Relaxed crystal structures

La6Ir2O (P21/c), relaxed in r2SCAN+rVV10:
{"group": "P2_1/c", "cell": {"a": 6.655, "b": 7.281, "c": 11.898, "beta": 121.91}, "sites": [["La", "4e", 0.1139, 0.1803, 0.4391], ["La", "4e", 0.2564, 0.6589, 0.4323], ["La", "4e", 0.3649, 0.0458, 0.2375], ["Ir", "4e", 0.1808, 0.1082, 0.7352], ["O", "2a", 0, 0, 0]]}

LaNd2Ir (Pnma), relaxed in r2SCAN+rVV10:
{"group": "Pnma", "cell": {"a": 7.303, "b": 9.885, "c": 6.641}, "sites": [["La", "4c", 0.0453, 0.25, 0.1403], ["Nd", "8d", 0.1664, 0.0653, 0.6741], ["Ir", "4c", 0.3763, 0.25, 0.9438]]}

La3Ir4Ge4 (Immm), relaxed in r2SCAN+rVV10:
{"group": "Immm", "cell": {"a": 4.179, "b": 4.231, "c": 25.291}, "sites": [["La", "2a", 0, 0, 0], ["La", "4j", 0.5, 0, 0.3554], ["Ir", "4i", 0, 0, 0.2497], ["Ir", "4j", 0.5, 0, 0.1], ["Ge", "4i", 0, 0, 0.4506], ["Ge", "4j", 0.5, 0, 0.1978]]}

La4IrGa3 (Pmm2), relaxed in r2SCAN+rVV10:
{"group": "Pmm2", "cell": {"a": 4.306, "b": 4.478, "c": 10.941}, "sites": [["La", "1a", 0, 0, 0], ["La", "1b", 0, 0.5, 0.4741], ["La", "1c", 0.5, 0, 0.7011], ["La", "1d", 0.5, 0.5, 0.2051], ["Ir", "1a", 0, 0, 0.268], ["Ga", "1b", 0, 0.5, 0.7753], ["Ga", "1c", 0.5, 0, 0.4057], ["Ga", "1d", 0.5, 0.5, 0.9142]]}
